Relaxed structures from a DFT study of interstitial F at the 90° Shockley partial in Si (Fd-3m)

They can include metastable forms and reference structures, such as a clean host or a free molecule. Learned potentials proposed many of the starting structures, and made any amorphous part.

The defect in the dipole's cell (FSi576, net moment 0.1 μB), relaxed in r2SCAN:
577
Lattice="18.8602 -18.9094 0.0129 21.0645 18.9094 -0.0214 0 0 15.3992" pbc="T T T"
Si 19.641 -16.149 0.017
Si 21.83 -15.348 0.019
Si 15.07 -12.998 0.013
Si 21.738 -12.989 0.014
Si 17.291 -12.204 0.016
Si 23.923 -12.158 0.013
Si 10.548 -9.871 0.016
Si 17.26 -9.839 0.013
Si 23.899 -9.815 0.01
Si 19.484 -9.056 0.013
Si 19.514 -6.696 0.014
Si 26.13 -6.688 0.001
Si 8.261 -5.887 0.009
Si 15.068 -5.899 0.007
Si 21.739 -5.91 0.012
Si 28.339 -5.91 0.019
Si 21.842 -3.554 0.014
Si 28.374 -3.56 0.011
Si 15.167 -3.532 0.007
Si 3.683 -2.759 0.018
Si 17.44 -2.759 0.008
Si 24.07 -2.771 0.006
Si 17.734 -0.409 0.017
Si 1.085 0.396 0.027
Si 19.971 0.394 0
Si 20.258 2.745 0.009
Si 26.992 2.661 0.002
Si 34.019 2.706 0.008
Si 7.339 2.791 0.002
Si 13.743 2.893 0.018
Si 29.319 3.414 0.036
Si 22.508 3.537 0.009
Si 36.227 3.546 0.004
Si 15.953 3.602 0.009
Si 29.36 5.812 0.022
Si 16.016 5.938 0.011
Si 22.62 5.898 0.006
Si 31.605 6.637 -0.004
Si 18.227 6.707 0.005
Si 24.865 6.672 0.007
Si 24.895 9.041 0.003
Si 11.642 9.066 -0.009
Si 18.25 9.055 0.005
Si 13.851 9.822 0.025
Si 20.458 9.846 -0.001
Si 27.13 9.823 0.012
Si 20.424 12.204 -0.006
Si 27.105 12.2 0
Si 16.024 12.939 -0.013
Si 22.633 12.993 -0.006
Si 22.538 15.353 -0.01
Si 18.109 16.134 -0.014
Si 30.595 -2.849 0.141
Si 3.349 -0.398 0.079
Si 7.63 0.427 0.072
Si 13.829 12.153 0.056
Si 13.346 0.611 0.265
Si 31.134 -0.599 0.62
Si 11.133 0.616 1.256
Si 33.332 -0.602 1.647
Si 11.719 -3.427 1.807
Si 10.577 2.867 1.762
Si 16.326 -16.146 1.94
Si 18.527 -15.346 1.944
Si 18.422 -12.988 1.938
Si 25.024 -12.957 1.924
Si 13.894 -12.259 1.936
Si 20.63 -12.198 1.938
Si 13.891 -9.866 1.929
Si 20.597 -9.841 1.935
Si 27.187 -9.814 1.908
Si 16.13 -9.066 1.94
Si 29.404 -9.087 1.925
Si 9.43 -9.046 1.942
Si 22.805 -9.042 1.937
Si 29.398 -6.766 1.928
Si 16.164 -6.689 1.943
Si 22.834 -6.691 1.935
Si 9.435 -6.641 1.93
Si 18.41 -5.911 1.94
Si 25.049 -5.908 1.929
Si 11.686 -5.827 1.87
Si 25.139 -3.556 1.932
Si 4.836 -3.537 1.947
Si 18.514 -3.547 1.946
Si 33.747 -2.892 1.919
Si 20.763 -2.756 1.937
Si 14.056 -2.703 1.911
Si 21.012 -0.4 1.936
Si 27.573 -0.425 1.894
Si 23.266 0.392 1.902
Si 37.717 0.404 1.912
Si 23.608 2.741 1.931
Si 4.076 2.761 1.933
Si 16.966 2.752 1.939
Si 32.728 3.379 1.924
Si 19.191 3.542 1.937
Si 25.898 3.5 1.926
Si 6.228 3.609 1.905
Si 12.711 3.729 1.923
Si 32.719 5.795 1.917
Si 19.299 5.898 1.931
Si 25.982 5.873 1.931
Si 12.734 6.037 1.932
Si 14.951 6.735 1.936
Si 21.523 6.693 1.93
Si 8.342 6.771 1.864
Si 28.266 9.024 1.937
Si 14.955 9.063 1.945
Si 21.558 9.054 1.927
Si 17.155 9.845 1.929
Si 23.783 9.842 1.925
Si 17.119 12.189 1.925
Si 23.758 12.209 1.922
Si 19.312 12.987 1.92
Si 25.981 13.005 1.925
Si 19.214 15.339 1.911
Si 21.4 16.142 1.913
Si 21.086 18.502 1.924
Si 31.594 -6.007 2.014
Si 27.355 -2.785 1.957
Si 7.06 -2.708 1.956
Si 14.526 -0.374 2.012
Si 4.48 0.413 1.999
Si 16.744 0.397 1.966
Si 30.375 2.643 2.02
Si 28.249 6.624 1.957
Si 31.573 -3.682 2.073
Si 6.792 -0.341 2.107
Si 29.789 0.336 2.286
Si 11.232 -0.343 3.463
Si 34.254 0.335 3.663
Si 9.468 3.685 3.697
Si 26.089 -9.068 3.842
Si 12.774 -9.036 3.846
Si 12.791 -6.636 3.825
Si 10.659 -2.65 3.755
Si 24.286 -0.404 3.839
Si 36.567 -0.416 3.777
Si 1.106 0.404 3.845
Si 26.506 0.367 3.796
Si 33.984 2.701 3.822
Si 13.683 2.782 3.83
Si 36.209 3.53 3.833
Si 9.449 6.01 3.766
Si 18.239 9.036 3.85
Si 24.91 9.062 3.849
Si 20.416 12.193 3.846
Si 27.148 12.249 3.846
Si 22.623 12.984 3.844
Si 22.522 15.341 3.837
Si 18.109 16.146 3.832
Si 19.648 -16.146 3.868
Si 21.835 -15.343 3.87
Si 15.063 -13.013 3.856
Si 21.734 -12.991 3.863
Si 17.286 -12.216 3.861
Si 23.926 -12.194 3.859
Si 10.546 -9.876 3.862
Si 17.261 -9.85 3.859
Si 23.89 -9.849 3.858
Si 19.486 -9.062 3.859
Si 19.52 -6.701 3.859
Si 26.093 -6.74 3.853
Si 28.309 -6.039 3.855
Si 15.051 -5.873 3.866
Si 21.744 -5.906 3.859
Si 8.323 -5.807 3.863
Si 28.328 -3.732 3.862
Si 34.816 -3.609 3.87
Si 15.124 -3.496 3.873
Si 21.848 -3.55 3.858
Si 8.312 -3.391 3.854
Si 3.659 -2.768 3.862
Si 24.074 -2.76 3.855
Si 17.416 -2.747 3.872
Si 3.337 -0.407 3.869
Si 17.708 -0.396 3.933
Si 13.427 0.424 3.904
Si 19.972 0.395 3.891
Si 20.265 2.747 3.863
Si 26.976 2.698 3.879
Si 7.295 2.893 3.857
Si 15.901 3.549 3.859
Si 22.515 3.539 3.855
Si 29.353 5.815 3.912
Si 15.994 5.901 3.859
Si 22.628 5.904 3.853
Si 31.606 6.628 3.851
Si 18.209 6.685 3.854
Si 24.873 6.688 3.85
Si 11.642 6.775 3.853
Si 11.637 9.096 3.857
Si 13.857 9.816 3.875
Si 20.448 9.835 3.851
Si 27.151 9.856 3.854
Si 13.841 12.139 3.902
Si 16.02 12.957 3.857
Si 30.464 -2.87 4.01
Si 29.318 3.415 3.972
Si 7.703 0.603 4.123
Si 29.902 -0.617 4.503
Si 9.907 0.607 5.125
Si 27.696 -0.612 5.53
Si 10.445 2.852 5.63
Si 11.709 -3.438 5.74
Si 33.419 -0.429 5.698
Si 37.697 0.394 5.699
Si 8.357 6.75 5.716
Si 21.103 18.51 5.739
Si 16.299 -16.156 5.783
Si 18.508 -15.358 5.79
Si 18.412 -12.998 5.789
Si 25.023 -12.943 5.797
Si 13.938 -12.21 5.782
Si 20.621 -12.209 5.789
Si 20.587 -9.852 5.787
Si 13.913 -9.834 5.77
Si 27.194 -9.826 5.763
Si 9.429 -9.052 5.788
Si 16.148 -9.05 5.782
Si 22.794 -9.059 5.782
Si 29.401 -9.064 5.795
Si 16.179 -6.683 5.78
Si 22.817 -6.711 5.785
Si 29.398 -6.742 5.803
Si 9.434 -6.65 5.785
Si 31.604 -6.002 5.836
Si 18.424 -5.908 5.784
Si 25.028 -5.941 5.779
Si 11.68 -5.835 5.764
Si 4.82 -3.552 5.779
Si 25.092 -3.604 5.784
Si 18.531 -3.549 5.784
Si 27.303 -2.896 5.772
Si 20.781 -2.753 5.786
Si 33.705 -2.793 5.774
Si 7.03 -2.71 5.77
Si 14.015 -2.698 5.821
Si 21.059 -0.402 5.8
Si 4.32 0.407 5.821
Si 23.298 0.4 5.788
Si 16.95 2.747 5.789
Si 4.08 2.772 5.783
Si 23.598 2.751 5.787
Si 19.183 3.537 5.783
Si 25.874 3.524 5.787
Si 32.856 3.502 5.781
Si 6.237 3.63 5.801
Si 12.657 3.585 5.756
Si 12.702 5.931 5.764
Si 19.295 5.896 5.78
Si 25.972 5.892 5.782
Si 32.782 5.876 5.772
Si 14.917 6.691 5.783
Si 21.522 6.686 5.778
Si 28.23 6.659 5.808
Si 14.939 9.029 5.793
Si 21.556 9.049 5.775
Si 28.258 9.046 5.786
Si 17.146 9.815 5.774
Si 23.781 9.836 5.774
Si 17.122 12.157 5.767
Si 23.752 12.201 5.768
Si 19.308 12.986 5.768
Si 25.974 12.992 5.769
Si 19.218 15.345 5.759
Si 21.407 16.146 5.762
Si 31.578 -3.678 5.882
Si 6.528 -0.375 5.883
Si 16.578 0.405 5.855
Si 30.63 2.674 5.88
Si 14.258 -0.336 5.952
Si 31.231 0.364 6.148
Si 9.813 -0.374 7.31
Si 26.78 0.329 7.545
Si 10.409 -2.682 7.597
Si 34.516 0.368 7.593
Si 9.464 3.677 7.589
Si 9.441 6 7.644
Si 19.641 -16.149 7.716
Si 21.83 -15.348 7.718
Si 15.07 -12.998 7.712
Si 21.738 -12.99 7.714
Si 17.291 -12.204 7.715
Si 23.923 -12.16 7.713
Si 10.549 -9.869 7.715
Si 17.261 -9.838 7.713
Si 23.899 -9.817 7.71
Si 12.784 -9.055 7.697
Si 19.487 -9.053 7.712
Si 26.106 -9.035 7.688
Si 12.814 -6.67 7.675
Si 19.52 -6.691 7.714
Si 26.128 -6.695 7.704
Si 8.261 -5.885 7.709
Si 15.069 -5.898 7.707
Si 21.747 -5.901 7.712
Si 28.341 -5.93 7.724
Si 28.387 -3.585 7.734
Si 34.814 -3.633 7.672
Si 8.186 -3.511 7.698
Si 15.168 -3.532 7.707
Si 21.856 -3.541 7.715
Si 3.683 -2.759 7.718
Si 17.441 -2.759 7.709
Si 24.092 -2.752 7.709
Si 17.735 -0.408 7.718
Si 24.455 -0.408 7.653
Si 36.726 -0.411 7.656
Si 1.085 0.396 7.725
Si 19.974 0.395 7.704
Si 20.258 2.746 7.71
Si 27.023 2.692 7.673
Si 34.014 2.703 7.71
Si 7.34 2.791 7.702
Si 13.741 2.894 7.719
Si 29.335 3.424 7.744
Si 22.508 3.539 7.712
Si 36.224 3.546 7.7
Si 15.95 3.604 7.711
Si 29.362 5.823 7.719
Si 16.015 5.939 7.71
Si 22.619 5.9 7.707
Si 31.609 6.639 7.697
Si 11.645 6.743 7.686
Si 18.226 6.708 7.705
Si 24.862 6.679 7.708
Si 24.893 9.046 7.702
Si 11.642 9.066 7.694
Si 18.249 9.055 7.704
Si 13.853 9.816 7.718
Si 20.457 9.847 7.699
Si 27.129 9.827 7.712
Si 13.833 12.145 7.743
Si 20.424 12.204 7.694
Si 27.104 12.203 7.699
Si 16.024 12.94 7.683
Si 22.633 12.994 7.694
Si 22.538 15.354 7.69
Si 18.11 16.134 7.681
Si 30.603 -2.859 7.843
Si 3.349 -0.399 7.779
Si 7.63 0.427 7.772
Si 13.343 0.612 7.966
Si 31.14 -0.61 8.332
Si 11.131 0.616 8.957
Si 33.339 -0.61 9.352
Si 11.719 -3.426 9.506
Si 10.576 2.868 9.462
Si 16.325 -16.146 9.637
Si 18.526 -15.345 9.641
Si 18.422 -12.988 9.637
Si 25.023 -12.957 9.624
Si 13.896 -12.257 9.636
Si 20.63 -12.197 9.637
Si 13.893 -9.864 9.629
Si 20.598 -9.84 9.634
Si 27.186 -9.815 9.611
Si 16.132 -9.063 9.639
Si 29.402 -9.087 9.63
Si 9.432 -9.043 9.641
Si 22.806 -9.039 9.636
Si 29.396 -6.764 9.641
Si 16.167 -6.687 9.642
Si 22.838 -6.687 9.636
Si 9.436 -6.639 9.629
Si 18.414 -5.908 9.64
Si 25.053 -5.903 9.631
Si 11.687 -5.825 9.569
Si 4.835 -3.537 9.647
Si 18.521 -3.543 9.645
Si 25.151 -3.549 9.638
Si 33.76 -2.899 9.616
Si 20.773 -2.752 9.638
Si 14.056 -2.703 9.61
Si 21.048 -0.399 9.621
Si 27.624 -0.421 9.584
Si 23.322 0.387 9.581
Si 37.713 0.403 9.608
Si 23.623 2.739 9.623
Si 4.076 2.761 9.633
Si 16.965 2.753 9.639
Si 32.733 3.382 9.628
Si 19.192 3.543 9.637
Si 25.913 3.495 9.62
Si 6.227 3.609 9.605
Si 12.71 3.73 9.624
Si 32.722 5.798 9.619
Si 19.298 5.899 9.631
Si 25.988 5.87 9.62
Si 12.734 6.038 9.633
Si 14.95 6.737 9.636
Si 21.523 6.693 9.632
Si 8.342 6.77 9.565
Si 28.267 9.028 9.634
Si 14.955 9.064 9.644
Si 21.557 9.055 9.627
Si 17.155 9.845 9.628
Si 23.783 9.842 9.627
Si 17.119 12.189 9.622
Si 23.757 12.209 9.623
Si 19.312 12.988 9.619
Si 25.981 13.005 9.625
Si 19.213 15.339 9.609
Si 21.4 16.143 9.612
Si 21.083 18.502 9.621
Si 31.602 -6.034 9.703
Si 27.37 -2.778 9.665
Si 7.059 -2.708 9.656
Si 14.525 -0.374 9.711
Si 4.48 0.413 9.699
Si 16.742 0.399 9.665
Si 30.387 2.639 9.728
Si 28.251 6.63 9.656
Si 31.599 -3.719 9.753
Si 6.792 -0.341 9.806
Si 29.831 0.323 10.008
Si 11.231 -0.343 11.164
Si 34.259 0.334 11.368
Si 9.468 3.685 11.398
Si 26.089 -9.062 11.543
Si 12.777 -9.031 11.546
Si 12.793 -6.633 11.524
Si 10.659 -2.651 11.454
Si 24.306 -0.409 11.539
Si 36.569 -0.416 11.476
Si 1.104 0.404 11.543
Si 26.52 0.364 11.474
Si 33.989 2.702 11.526
Si 13.684 2.782 11.529
Si 36.211 3.53 11.531
Si 9.449 6.01 11.467
Si 24.88 6.675 11.549
Si 18.239 9.037 11.55
Si 24.912 9.054 11.547
Si 20.415 12.193 11.546
Si 27.148 12.248 11.546
Si 22.623 12.983 11.545
Si 22.52 15.341 11.538
Si 18.111 16.146 11.532
Si 19.647 -16.145 11.567
Si 21.834 -15.342 11.569
Si 15.064 -13.012 11.557
Si 21.734 -12.99 11.562
Si 17.287 -12.215 11.56
Si 23.926 -12.191 11.559
Si 10.55 -9.872 11.561
Si 17.262 -9.849 11.559
Si 23.891 -9.846 11.558
Si 19.487 -9.061 11.559
Si 19.522 -6.701 11.559
Si 26.095 -6.731 11.558
Si 28.304 -6.011 11.563
Si 15.053 -5.871 11.564
Si 21.745 -5.904 11.56
Si 8.323 -5.807 11.563
Si 28.336 -3.698 11.588
Si 34.822 -3.616 11.571
Si 15.127 -3.494 11.571
Si 21.856 -3.55 11.559
Si 8.311 -3.392 11.554
Si 3.658 -2.768 11.562
Si 24.083 -2.762 11.562
Si 17.419 -2.745 11.569
Si 3.335 -0.406 11.568
Si 17.718 -0.395 11.624
Si 13.427 0.424 11.603
Si 19.987 0.393 11.576
Si 20.272 2.745 11.558
Si 26.988 2.701 11.569
Si 7.294 2.893 11.557
Si 22.524 3.532 11.551
Si 15.901 3.551 11.559
Si 29.362 5.822 11.606
Si 15.993 5.903 11.56
Si 22.632 5.898 11.551
Si 31.611 6.636 11.552
Si 18.209 6.686 11.554
Si 11.642 6.775 11.554
Si 11.637 9.096 11.56
Si 13.858 9.814 11.577
Si 20.447 9.836 11.551
Si 27.152 9.854 11.554
Si 13.843 12.136 11.605
Si 16.023 12.952 11.556
Si 30.512 -2.921 11.681
Si 29.333 3.43 11.674
Si 7.703 0.603 11.823
Si 29.972 -0.705 12.159
Si 9.906 0.607 12.825
Si 27.785 -0.404 13.267
Si 10.445 2.851 13.329
Si 11.709 -3.437 13.439
Si 33.44 -0.441 13.406
Si 37.698 0.394 13.4
Si 8.356 6.752 13.416
Si 21.103 18.51 13.44
Si 16.299 -16.155 13.483
Si 18.508 -15.357 13.49
Si 18.412 -12.997 13.489
Si 25.022 -12.942 13.497
Si 13.942 -12.203 13.482
Si 20.622 -12.206 13.488
Si 13.917 -9.829 13.469
Si 20.589 -9.849 13.487
Si 27.194 -9.823 13.462
Si 9.429 -9.053 13.488
Si 22.797 -9.053 13.482
Si 29.399 -9.057 13.495
Si 16.15 -9.047 13.482
Si 9.434 -6.651 13.485
Si 16.18 -6.681 13.479
Si 22.824 -6.703 13.486
Si 29.396 -6.733 13.502
Si 31.607 -6.006 13.543
Si 18.424 -5.907 13.482
Si 25.033 -5.919 13.481
Si 11.68 -5.835 13.463
Si 4.82 -3.553 13.479
Si 25.135 -3.575 13.488
Si 18.531 -3.548 13.482
Si 20.78 -2.754 13.483
Si 27.323 -2.767 13.47
Si 33.716 -2.802 13.477
Si 7.029 -2.71 13.47
Si 14.016 -2.698 13.519
Si 21.057 -0.403 13.492
Si 4.319 0.407 13.52
Si 16.584 0.404 13.548
Si 23.293 0.394 13.483
Si 16.953 2.747 13.486
Si 23.604 2.745 13.485
Si 4.079 2.773 13.482
Si 19.188 3.535 13.479
Si 25.881 3.506 13.492
Si 32.865 3.515 13.482
Si 6.236 3.631 13.501
Si 12.658 3.584 13.456
Si 12.703 5.93 13.464
Si 19.297 5.895 13.478
Si 25.977 5.876 13.483
Si 32.789 5.885 13.472
Si 14.917 6.693 13.485
Si 21.525 6.684 13.475
Si 28.232 6.653 13.507
Si 14.938 9.032 13.499
Si 21.557 9.046 13.473
Si 28.259 9.04 13.486
Si 17.146 9.815 13.475
Si 23.783 9.83 13.472
Si 17.122 12.157 13.47
Si 23.753 12.197 13.467
Si 19.308 12.986 13.469
Si 25.974 12.99 13.469
Si 19.216 15.345 13.461
Si 21.406 16.146 13.464
Si 31.589 -3.687 13.589
Si 6.527 -0.375 13.582
Si 14.262 -0.336 13.648
F 28.551 1.137 13.584
Si 30.655 2.674 13.574
Si 31.262 0.355 13.811
Si 9.813 -0.375 15.01
Si 10.409 -2.683 15.296
Si 26.633 0.291 15.294
Si 34.526 0.371 15.297
Si 9.464 3.676 15.288
Si 9.441 6 15.343
Si 12.783 -9.056 15.396
Si 26.106 -9.031 15.387
Si 12.813 -6.67 15.375
Si 34.812 -3.636 15.38
Si 8.186 -3.512 15.397
Si 24.365 -0.429 15.391
Si 36.732 -0.41 15.362
Si 11.645 6.743 15.384
